Relaxed structures from a DFT study of a proton bound to O at the head-to-tail 90° domain wall on (101) in tetragonal PbTiO3

They can include metastable forms and reference structures, such as a clean host or a free molecule. Learned potentials proposed many of the starting structures, and made any amorphous part.

The defect with the wall at one place (HO156Pb52Ti52, charge +1), relaxed in r2SCAN+rVV10:
261
Lattice="5.7218 7.7498 0 -5.7218 7.7498 0 3.587 -0.0001 37.0891" pbc="T T T"
O -4.175 5.81 0.413
O 1.546 5.811 0.407
O -4.177 9.687 0.411
O 1.544 9.684 0.41
O -1.305 1.933 0.467
O -1.303 5.81 0.468
O -1.305 9.688 0.467
O -1.303 13.56 0.463
O 0.142 3.874 1.835
O 0.141 7.748 1.835
O 5.865 7.748 1.835
O 0.143 11.623 1.835
Ti -0.041 1.937 2.104
Ti -0.042 5.811 2.104
Ti -0.041 9.685 2.104
Ti -0.04 13.561 2.103
Pb 2.726 3.874 2.236
Pb -2.997 7.749 2.236
Pb 2.726 7.749 2.236
Pb 2.725 11.623 2.236
O 1.494 1.937 3.276
O -1.369 5.811 3.288
O 1.494 5.811 3.276
O 4.353 5.811 3.285
O -1.368 9.686 3.288
O 1.494 9.686 3.276
O 4.354 9.686 3.287
O 1.493 13.561 3.277
O 2.814 3.874 4.692
O -2.908 7.749 4.692
O 2.814 7.749 4.692
O 2.814 11.624 4.692
Ti -3.153 5.811 4.965
Ti 2.569 5.811 4.965
Ti -3.153 9.686 4.965
Ti 2.569 9.686 4.965
Pb -0.407 3.874 5.079
Pb -0.407 7.749 5.079
Pb 5.315 7.749 5.078
Pb -0.407 11.624 5.078
O 1.259 1.937 6.142
O -1.595 5.811 6.135
O 1.259 5.811 6.142
O 4.128 5.811 6.135
O -1.595 9.686 6.135
O 1.259 9.686 6.142
O 4.127 9.686 6.135
O 1.259 13.561 6.142
O -0.286 3.874 7.558
O -0.286 7.749 7.559
O 5.436 7.749 7.558
O -0.286 11.624 7.558
Ti -0.541 1.937 7.821
Ti -0.541 5.812 7.822
Ti -0.541 9.687 7.821
Ti -0.54 13.561 7.821
Pb 2.201 3.874 7.937
Pb -3.521 7.749 7.937
Pb 2.201 7.749 7.937
Pb 2.201 11.624 7.937
O 1.027 1.937 8.993
O -1.849 5.812 9.002
O 1.027 5.811 8.993
O 3.873 5.812 9.002
O -1.849 9.687 9.002
O 1.027 9.687 8.993
O 3.873 9.686 9.002
O 1.027 13.562 8.993
O 2.332 3.874 10.418
O -3.389 7.749 10.418
O 2.332 7.749 10.418
O 2.333 11.624 10.418
Ti 2.088 1.937 10.677
Ti 2.088 5.812 10.677
Ti 2.088 9.687 10.677
Ti 2.088 13.562 10.676
Pb -0.899 3.874 10.782
Pb -0.899 7.75 10.782
Pb 4.822 7.749 10.782
Pb -0.899 11.624 10.782
O -2.07 5.812 11.846
O 3.651 5.812 11.847
O -2.07 9.687 11.846
O 3.651 9.687 11.846
O 0.775 1.937 11.864
O 0.775 5.812 11.864
O 0.775 9.687 11.864
O 0.775 13.562 11.864
O -0.75 3.874 13.257
O -0.75 7.749 13.257
O 4.972 7.749 13.257
O -0.749 11.624 13.257
Ti -0.933 5.812 13.526
Ti 4.79 5.812 13.527
Ti -0.932 9.687 13.527
Ti 4.79 9.687 13.527
Pb 1.809 3.874 13.602
Pb -3.913 7.75 13.601
Pb 1.81 7.749 13.601
Pb 1.809 11.623 13.601
O 0.58 1.938 14.668
O -2.292 5.812 14.724
O 0.578 5.812 14.67
O 3.431 5.812 14.728
O -2.292 9.687 14.726
O 0.58 9.686 14.668
O 3.43 9.687 14.726
O 0.58 13.562 14.669
O 1.971 3.875 16.093
O -3.753 7.75 16.092
O 1.971 7.748 16.092
O 1.969 11.623 16.092
Ti 2.164 1.937 16.334
Ti 2.165 5.811 16.337
Ti 2.164 9.686 16.334
Ti 2.161 13.561 16.332
Pb -0.594 3.879 16.449
Pb -0.594 7.743 16.449
Pb 5.126 7.749 16.453
Pb -0.595 11.623 16.453
O 0.615 1.938 17.517
O -2.247 5.812 17.536
O 0.617 5.812 17.521
O 3.476 5.812 17.544
O -2.244 9.686 17.539
O 0.615 9.685 17.517
O 3.478 9.687 17.539
O 0.614 13.561 17.518
O -0.716 3.877 18.933
O -0.716 7.746 18.932
O 5.006 7.75 18.937
O -0.716 11.623 18.936
Ti -0.459 5.811 19.19
Ti 5.257 5.811 19.184
Ti -0.467 9.68 19.176
Ti 5.255 9.693 19.176
Pb 2.517 3.876 19.29
Pb -3.203 7.746 19.277
Pb 2.517 7.746 19.29
Pb 2.519 11.625 19.277
O 0.834 1.939 20.374
O -2.03 5.811 20.369
O 0.845 5.811 20.382
O 3.692 5.811 20.383
O -2.03 9.688 20.369
O 0.834 9.683 20.374
O 3.692 9.684 20.369
O 0.839 13.561 20.371
O 2.381 3.883 21.797
O 2.381 7.739 21.797
O -3.366 7.75 21.78
O 2.355 11.621 21.78
Ti 2.629 1.936 22.032
Ti 2.631 5.811 22.044
Ti 2.629 9.685 22.032
Ti 2.618 13.561 22.024
Pb 5.614 7.813 22.077
Pb -0.108 11.559 22.078
Pb -0.119 3.889 22.154
Pb -0.119 7.733 22.154
O 1.046 1.942 23.205
O -1.81 5.811 23.223
O 1.063 5.811 23.217
O -1.8 9.667 23.228
O 1.046 9.68 23.205
O 3.921 9.705 23.228
O 1.037 13.561 23.208
O 3.956 5.811 23.26
O -0.265 3.874 24.637
O -0.265 7.747 24.637
O 5.416 7.755 24.588
O -0.306 11.616 24.588
Ti 5.496 5.811 24.664
Ti -0.017 5.811 24.902
Ti -0.031 9.691 24.873
Ti 5.691 9.68 24.873
Pb 2.906 3.823 25.034
Pb -2.763 7.745 25.015
Pb 2.905 7.799 25.034
Pb 2.958 11.627 25.015
O 1.265 13.56 25.964
O 1.277 1.924 26.068
O -1.578 5.811 26.08
O 1.293 5.811 26.083
O 4.161 5.811 26.056
O -1.591 9.691 26.062
O 1.277 9.697 26.068
O 4.131 9.68 26.062
H 6.546 5.806 26.824
O 2.849 3.868 27.489
O -2.862 7.744 27.497
O 2.849 7.752 27.489
O 2.861 11.626 27.497
Ti 3.101 1.912 27.757
Ti 3.12 5.81 27.754
Ti 3.101 9.709 27.758
Ti 3.137 13.56 27.796
Pb 0.378 3.901 27.893
Pb 0.378 7.719 27.893
Pb 6.012 7.915 27.95
Pb 0.289 11.453 27.951
O 1.54 1.941 28.933
O 1.548 5.81 28.933
O 4.414 5.81 28.939
O -1.295 9.692 28.924
O 1.54 9.68 28.934
O 4.427 9.678 28.924
O 1.514 13.56 28.857
O -1.292 5.81 28.979
O 5.977 7.761 30.346
O 0.255 11.609 30.347
O 0.267 3.873 30.372
O 0.267 7.747 30.373
Ti 0.513 5.81 30.646
Ti 6.224 5.81 30.583
Ti 0.507 9.665 30.67
Ti 6.229 9.705 30.669
Pb 3.481 3.883 30.774
Pb -2.245 7.741 30.78
Pb 3.481 7.737 30.774
Pb 3.477 11.629 30.78
O 1.826 13.56 31.745
O 1.834 1.936 31.82
O -1.046 5.81 31.811
O 1.836 5.81 31.808
O 4.676 5.81 31.787
O -1.044 9.684 31.81
O 1.835 9.685 31.82
O 4.677 9.686 31.81
O 3.385 3.872 33.23
O -2.344 7.744 33.228
O 3.384 7.748 33.23
O 3.378 11.626 33.228
Ti 3.614 1.935 33.516
Ti 3.621 5.81 33.504
Ti 3.614 9.685 33.515
Ti 3.626 13.56 33.516
Pb 0.879 3.876 33.638
Pb 0.88 7.744 33.638
Pb 6.596 7.741 33.626
Pb 0.874 11.63 33.626
O 2.063 1.935 34.67
O -0.778 5.81 34.689
O 2.068 5.81 34.668
O 4.944 5.81 34.675
O -0.783 9.684 34.684
O 2.063 9.686 34.67
O 4.939 9.687 34.684
O 2.059 13.56 34.656
O 0.749 3.872 36.083
O 0.749 7.748 36.083
O 6.469 7.747 36.075
O 0.747 11.624 36.075
Ti 0.917 5.81 36.374
Ti 6.638 5.811 36.369
Ti 0.916 9.687 36.371
Ti 6.638 9.684 36.371
Pb 3.886 3.874 36.463
Pb 3.886 7.747 36.463
Pb -1.835 7.751 36.467
Pb 3.886 11.62 36.467

The defect with the wall at one place (HO156Pb52Ti52, charge +1), relaxed in r2SCAN+rVV10:
261
Lattice="5.7218 7.7498 0 -5.7218 7.7498 0 2.1353 -0.0001 37.0891" pbc="T T T"
O 1.09 1.941 0.399
O 1.09 5.815 0.398
O 1.09 9.688 0.399
O 1.089 13.565 0.397
O -1.763 5.814 0.457
O 3.961 5.814 0.454
O -1.762 9.691 0.457
O 3.961 9.691 0.455
O -0.301 3.878 1.822
O -0.304 7.753 1.821
O 5.419 7.753 1.82
O -0.301 11.627 1.822
Ti -0.494 1.942 2.062
Ti -0.498 5.816 2.061
Ti -0.496 9.689 2.063
Ti -0.493 13.565 2.059
Pb 2.264 3.878 2.177
Pb -3.457 7.753 2.183
Pb 2.264 7.755 2.176
Pb 2.265 11.627 2.181
O 1.051 1.937 3.249
O 1.051 5.816 3.245
O 1.05 9.69 3.248
O 1.054 13.567 3.244
O -1.807 5.814 3.271
O 3.914 5.815 3.264
O -1.809 9.692 3.27
O 3.913 9.69 3.267
O 2.377 3.877 4.66
O -3.339 7.753 4.669
O 2.381 7.754 4.663
O 2.378 11.627 4.661
Ti -3.597 5.814 4.912
Ti 2.117 5.816 4.905
Ti -3.594 9.694 4.912
Ti 2.125 9.689 4.912
Pb -0.856 3.889 5.018
Pb -0.854 7.749 5.023
Pb 4.867 7.757 4.992
Pb -0.853 11.621 5.002
O 0.827 1.932 6.111
O -2.034 5.809 6.109
O 0.824 5.814 6.103
O 3.688 5.811 6.086
O -2.031 9.69 6.105
O 0.824 9.695 6.107
O 3.692 9.7 6.099
O 0.818 13.568 6.094
O -0.698 3.875 7.538
O -0.713 7.754 7.527
O 5.012 7.754 7.499
O -0.705 11.63 7.519
Ti -0.963 1.932 7.746
Ti 4.725 5.817 7.726
Ti -0.981 5.82 7.779
Pb -3.942 7.789 7.823
Ti -0.963 9.699 7.763
Pb 1.774 3.9 7.88
Pb 1.769 7.749 7.89
Pb 1.783 11.602 7.852
O 0.616 1.918 8.947
O 0.604 5.819 8.949
O 3.453 5.816 8.947
O 0.612 9.685 8.944
O 0.596 13.586 8.902
O -2.265 5.81 8.983
O -2.253 9.676 8.975
O 3.471 9.708 8.961
O 1.893 3.877 10.366
O -3.753 7.733 10.398
O 1.909 7.759 10.378
O 1.912 11.644 10.357
Ti 1.579 13.598 10.501
Ti 1.685 1.935 10.612
Pb -1.172 3.782 10.642
Ti 1.643 5.828 10.64
Ti 1.679 9.728 10.626
Pb 4.386 7.746 10.748
Pb -1.239 7.856 10.701
Pb -1.317 11.663 10.753
O 0.319 13.577 11.737
O 0.364 1.95 11.787
O 0.324 5.817 11.806
O 3.209 5.807 11.815
O -2.478 9.702 11.795
O 0.352 9.683 11.796
O 3.244 9.714 11.791
O -2.575 5.691 11.88
H 2.822 12.575 12.176
O -1.168 3.891 13.226
O -1.213 7.734 13.187
O 4.526 7.758 13.219
O -1.191 11.623 13.244
Ti 4.276 5.831 13.498
Ti -1.455 9.675 13.486
Ti 4.29 9.717 13.489
Pb 1.336 3.851 13.623
Ti -1.337 5.839 13.583
Pb -4.417 7.73 13.615
Pb 1.366 7.784 13.633
Pb 1.214 11.572 13.708
O 0.134 1.935 14.654
O -2.687 5.821 14.714
O 0.167 5.833 14.687
O 2.981 5.832 14.684
O -2.759 9.677 14.663
O 0.119 9.671 14.663
O 2.972 9.69 14.661
O 0.132 13.567 14.658
O 1.425 3.879 16.088
O -4.303 7.749 16.093
O 1.429 7.755 16.102
O 1.4 11.619 16.093
Ti 1.172 1.939 16.365
Ti 1.199 5.812 16.401
Ti 1.175 9.672 16.4
Ti 1.174 13.572 16.378
Pb -1.807 3.881 16.504
Pb -1.809 7.749 16.514
Pb 3.937 7.759 16.504
Pb -1.8 11.62 16.509
O -0.145 1.938 17.533
O -2.998 5.806 17.547
O -0.137 5.811 17.546
O 2.741 5.812 17.545
O -2.993 9.69 17.535
O 2.725 9.695 17.544
O -0.147 13.571 17.539
O -0.15 9.681 17.555
O -1.696 3.875 18.971
O -1.704 7.748 18.971
O 4.024 7.754 18.964
O -1.695 11.627 18.965
Ti -1.935 9.688 19.246
Ti -1.936 5.811 19.253
Ti 3.794 5.816 19.254
Ti 3.787 9.689 19.253
Pb 0.805 3.874 19.366
Pb 0.803 7.748 19.374
Pb 6.531 7.756 19.366
Pb 0.806 11.626 19.369
O 2.463 1.94 20.417
O -0.381 5.814 20.407
O 2.467 5.814 20.42
O 5.344 5.816 20.404
O -0.383 9.687 20.407
O 2.463 9.689 20.422
O 5.342 9.687 20.404
O 2.463 13.561 20.424
O 0.935 3.876 21.817
O 0.935 7.751 21.82
O 6.659 7.752 21.817
O 0.934 11.626 21.817
Ti 0.766 1.939 22.109
Ti 0.765 5.812 22.11
Ti 0.765 9.689 22.109
Ti 0.768 13.565 22.109
Pb 3.517 3.876 22.2
Pb -2.204 7.753 22.2
Pb 3.516 7.751 22.202
Pb 3.517 11.626 22.202
O 2.272 1.939 23.236
O 2.272 5.813 23.237
O 2.271 9.69 23.238
O 2.272 13.563 23.238
O -0.6 5.813 23.294
O 5.122 5.815 23.293
O -0.601 9.689 23.294
O 5.122 9.688 23.293
O 3.675 3.876 24.661
O -2.047 7.752 24.661
O 3.673 7.751 24.661
O 3.674 11.626 24.662
Ti -1.863 5.814 24.929
Ti 3.859 5.814 24.928
Ti -1.863 9.689 24.929
Ti 3.859 9.689 24.929
Pb 1.094 3.877 25.061
Pb 1.094 7.752 25.061
Pb 6.816 7.752 25.061
Pb 1.094 11.627 25.061
O 2.323 1.939 26.101
O -0.537 5.814 26.114
O 2.323 5.814 26.101
O 5.185 5.815 26.113
O -0.537 9.689 26.114
O 2.323 9.689 26.102
O 5.185 9.689 26.114
O 2.323 13.564 26.102
O 1.003 3.877 27.517
O 1.004 7.752 27.518
O 6.726 7.752 27.518
O 1.004 11.627 27.518
Ti 1.249 1.94 27.79
Ti 1.249 5.814 27.789
Ti 1.249 9.689 27.79
Ti 1.249 13.564 27.79
Pb 4.225 3.877 27.902
Pb -1.496 7.752 27.902
Pb 4.225 7.752 27.902
Pb 4.225 11.627 27.902
O 2.56 1.94 28.967
O -0.31 5.814 28.96
O 2.559 5.814 28.966
O 5.412 5.815 28.96
O -0.31 9.689 28.96
O 2.559 9.69 28.966
O 5.412 9.689 28.96
O 2.559 13.564 28.967
O 4.103 3.877 30.383
O -1.619 7.752 30.383
O 4.103 7.752 30.383
O 4.103 11.627 30.383
Ti -1.365 5.815 30.644
Ti 4.357 5.815 30.644
Ti -1.365 9.69 30.644
Ti 4.357 9.69 30.644
Pb 1.616 3.877 30.759
Pb 1.616 7.752 30.759
Pb 7.337 7.752 30.759
Pb 1.615 11.627 30.758
O 2.789 1.94 31.816
O -0.057 5.814 31.826
O 2.788 5.815 31.816
O 5.665 5.815 31.825
O -0.057 9.69 31.826
O 2.788 9.689 31.816
O 5.665 9.69 31.826
O 2.788 13.564 31.816
O 1.48 3.877 33.241
O 1.48 7.752 33.24
O 7.202 7.752 33.24
O 1.48 11.627 33.24
Ti 1.723 1.94 33.497
Ti 1.723 5.815 33.497
Ti 1.723 9.69 33.497
Ti 1.723 13.565 33.497
Pb 4.711 3.877 33.602
Pb -1.011 7.752 33.602
Pb 4.711 7.752 33.602
Pb 4.711 11.627 33.602
O 3.036 1.94 34.686
O 0.159 5.815 34.668
O 3.036 5.815 34.685
O 5.88 5.815 34.666
O 0.159 9.69 34.667
O 3.036 9.689 34.685
O 5.881 9.69 34.667
O 3.036 13.565 34.685
O 4.555 3.877 36.076
O -1.166 7.752 36.077
O 4.556 7.752 36.076
O 4.555 11.627 36.076
Ti -0.985 5.815 36.344
Ti 4.737 5.815 36.344
Ti -0.985 9.69 36.345
Ti 4.737 9.69 36.344
Pb 1.997 3.877 36.418
Pb 1.997 7.753 36.419
Pb 7.718 7.753 36.419
Pb 1.997 11.626 36.419

The defect with the wall at one place (HO156Pb52Ti52, charge +1), relaxed in r2SCAN+rVV10:
261
Lattice="5.7218 7.7498 0 -5.7218 7.7498 0 3.587 -0.0001 37.0891" pbc="T T T"
O -4.207 5.812 0.414
O 1.515 5.812 0.414
O -4.207 9.687 0.414
O 1.515 9.686 0.414
O -1.338 1.937 0.473
O -1.338 5.812 0.473
O -1.338 9.686 0.473
O -1.338 13.562 0.473
O 0.113 3.874 1.839
O 0.113 7.749 1.839
O 5.835 7.749 1.839
O 0.113 11.624 1.838
Ti -0.076 1.937 2.091
Ti -0.076 5.812 2.091
Ti -0.076 9.687 2.09
Ti -0.076 13.562 2.09
Pb 2.689 3.874 2.215
Pb -3.033 7.749 2.216
Pb 2.689 7.749 2.215
Pb 2.689 11.624 2.216
O 1.463 1.937 3.272
O -1.397 5.812 3.288
O 1.463 5.812 3.272
O 4.325 5.812 3.286
O -1.397 9.687 3.287
O 1.463 9.687 3.272
O 4.325 9.687 3.287
O 1.463 13.562 3.272
O 2.781 3.874 4.689
O -2.941 7.749 4.69
O 2.781 7.749 4.689
O 2.781 11.624 4.69
Ti -3.195 5.812 4.948
Ti 2.526 5.812 4.948
Ti -3.196 9.687 4.948
Ti 2.526 9.686 4.948
Pb 5.269 7.75 5.049
Pb -0.453 11.623 5.049
Pb -0.453 3.875 5.053
Pb -0.453 7.748 5.052
O 1.22 1.936 6.134
O -1.634 5.812 6.129
O 1.221 5.812 6.135
O 4.089 5.812 6.125
O -1.633 9.686 6.127
O 1.22 9.687 6.134
O 4.089 9.687 6.127
O 1.221 13.562 6.134
O -0.326 3.874 7.555
O -0.326 7.749 7.555
O 5.394 7.749 7.551
O -0.327 11.624 7.55
Ti -0.591 1.936 7.8
Ti -0.59 5.811 7.805
Ti -0.59 9.687 7.799
Ti -0.592 13.561 7.796
Pb 2.149 3.877 7.909
Pb -3.572 7.749 7.899
Pb 2.149 7.745 7.909
Pb 2.15 11.623 7.899
O 0.983 1.932 8.978
O -1.892 5.812 8.997
O 0.983 5.811 8.982
O 3.826 5.811 8.985
O -1.895 9.682 8.99
O 0.984 9.69 8.978
O 3.826 9.691 8.991
O 0.983 13.561 8.98
O 2.286 3.87 10.409
O -3.428 7.743 10.402
O 2.285 7.752 10.409
O 2.294 11.629 10.402
Ti 2.05 1.928 10.643
Ti 2.051 9.694 10.642
Ti 2.04 13.561 10.64
Pb -0.933 3.862 10.742
Ti 2.045 5.811 10.659
Pb -0.934 7.76 10.741
Pb 4.785 7.741 10.75
Pb -0.937 11.63 10.75
O 0.733 1.938 11.842
O -2.108 5.811 11.849
O 3.609 5.81 11.818
O -2.114 9.675 11.825
O 0.734 9.683 11.842
O 3.607 9.696 11.825
O 0.728 13.561 11.834
O 0.734 5.81 11.857
O -0.76 3.88 13.241
O -0.759 7.741 13.241
O 4.919 7.748 13.223
O -0.802 11.622 13.223
Pb 1.826 3.799 13.513
Ti -0.963 5.811 13.459
Ti 4.774 5.811 13.499
Pb 1.825 7.826 13.511
Ti -0.938 9.692 13.493
Ti 4.785 9.68 13.493
Pb -3.903 7.733 13.586
Pb 1.819 11.638 13.586
O 0.553 1.918 14.636
O 0.554 9.702 14.635
O 0.552 13.56 14.637
O -2.301 5.811 14.683
O 0.6 5.81 14.674
O 3.408 5.809 14.7
O -2.321 9.674 14.685
O 3.4 9.696 14.684
O 1.937 3.857 16.026
O 1.938 7.763 16.025
Ti 1.947 5.813 16.085
O -3.762 7.744 16.061
O 1.96 11.626 16.061
Ti 2.161 1.942 16.305
Ti 2.161 9.681 16.305
Ti 2.169 13.561 16.326
Pb -0.628 3.818 16.456
Pb 5.137 7.738 16.454
Pb -0.631 7.804 16.456
Pb -0.586 11.634 16.454
O 3.48 5.81 17.417
O 0.61 1.939 17.491
O -2.237 5.811 17.514
O 0.654 5.81 17.485
O -2.25 9.685 17.512
O 0.61 9.681 17.491
O 3.472 9.685 17.512
O 0.624 13.56 17.509
H 2.995 5.808 18.251
O -0.685 3.872 18.911
O -0.685 7.749 18.911
O 5.043 7.747 18.924
O -0.678 11.623 18.924
Ti -0.419 5.81 19.183
Ti 5.308 5.81 19.222
Ti -0.44 9.705 19.185
Ti 5.282 9.666 19.186
Pb -3.161 7.717 19.314
Pb 2.561 11.653 19.314
Pb 2.478 3.703 19.376
Pb 2.478 7.916 19.375
O 3.699 5.81 20.3
O 0.884 1.944 20.353
O -1.991 5.81 20.362
O 0.87 5.81 20.37
O -1.998 9.677 20.366
O 0.884 9.677 20.353
O 3.723 9.693 20.366
O 0.882 13.56 20.402
O 2.421 3.859 21.776
O -3.291 7.746 21.799
O 2.421 7.761 21.776
O 2.431 11.624 21.799
Ti 2.666 5.81 22.013
Ti 2.669 1.914 22.095
Ti 2.668 9.706 22.094
Ti 2.674 13.56 22.07
Pb -0.08 3.882 22.201
Pb -0.081 7.738 22.201
Pb 5.636 7.741 22.205
Pb -0.086 11.63 22.205
O 1.114 1.933 23.236
O -1.731 5.81 23.238
O 1.113 5.81 23.215
O 3.982 5.81 23.182
O 1.114 9.687 23.236
O 1.112 13.56 23.236
O -1.732 9.683 23.251
O 3.989 9.687 23.251
O -0.19 3.873 24.654
O -0.19 7.748 24.655
O 5.525 7.745 24.652
O -0.197 11.626 24.652
Ti 0.054 5.81 24.925
Ti 5.778 5.81 24.936
Ti 0.046 9.686 24.936
Ti 5.768 9.685 24.936
Pb 3.02 3.879 25.057
Pb -2.696 7.745 25.069
Pb 3.02 7.742 25.056
Pb 3.025 11.626 25.068
O 1.361 1.933 26.105
O -1.506 5.81 26.098
O 1.367 5.81 26.097
O 4.207 5.81 26.086
O -1.511 9.686 26.099
O 1.361 9.688 26.105
O 4.211 9.685 26.099
O 1.365 13.56 26.11
O 2.902 3.874 27.516
O -2.816 7.748 27.523
O 2.902 7.747 27.515
O 2.905 11.623 27.523
Ti 3.148 1.937 27.795
Ti 3.147 5.811 27.791
Ti 3.148 9.684 27.795
Ti 3.151 13.561 27.797
Pb 0.401 3.873 27.919
Pb 0.4 7.748 27.919
Pb 6.123 7.749 27.923
Pb 0.401 11.622 27.923
O 1.586 1.937 28.961
O -1.26 5.811 28.971
O 1.587 5.811 28.958
O 4.46 5.811 28.963
O -1.263 9.688 28.969
O 1.586 9.684 28.961
O 4.459 9.683 28.969
O 1.588 13.561 28.963
O 0.275 3.873 30.383
O 0.275 7.748 30.383
O 5.998 7.748 30.384
O 0.276 11.624 30.384
Ti 0.521 5.811 30.654
Ti 6.245 5.811 30.656
Ti 0.521 9.686 30.655
Ti 6.243 9.687 30.655
Pb 3.499 3.874 30.775
Pb -2.222 7.749 30.775
Pb 3.5 7.748 30.775
Pb 3.5 11.623 30.775
O 1.833 1.937 31.831
O -1.043 5.811 31.823
O 1.833 5.811 31.829
O 4.679 5.811 31.822
O -1.043 9.686 31.823
O 1.833 9.685 31.83
O 4.679 9.686 31.823
O 1.834 13.561 31.832
O 3.366 3.874 33.245
O -2.356 7.749 33.245
O 3.366 7.749 33.245
O 3.366 11.624 33.245
Ti 3.603 1.937 33.512
Ti 3.604 5.811 33.512
Ti 3.603 9.686 33.512
Ti 3.603 13.561 33.512
Pb 0.868 3.874 33.623
Pb 0.868 7.749 33.623
Pb 6.59 7.749 33.624
Pb 0.868 11.624 33.624
O 2.042 1.937 34.678
O -0.804 5.811 34.696
O 2.042 5.811 34.678
O 4.918 5.812 34.695
O -0.804 9.687 34.696
O 2.042 9.686 34.678
O 4.918 9.686 34.696
O 2.042 13.561 34.678
O 0.714 3.874 36.087
O 0.714 7.749 36.087
O 6.435 7.749 36.087
O 0.714 11.624 36.088
Pb 3.874 3.874 36.448
Ti 0.892 5.812 36.365
Ti 6.614 5.812 36.365
Pb -1.848 7.749 36.448
Pb 3.874 7.749 36.448
Ti 0.892 9.686 36.365
Ti 6.614 9.687 36.365
Pb 3.874 11.624 36.448
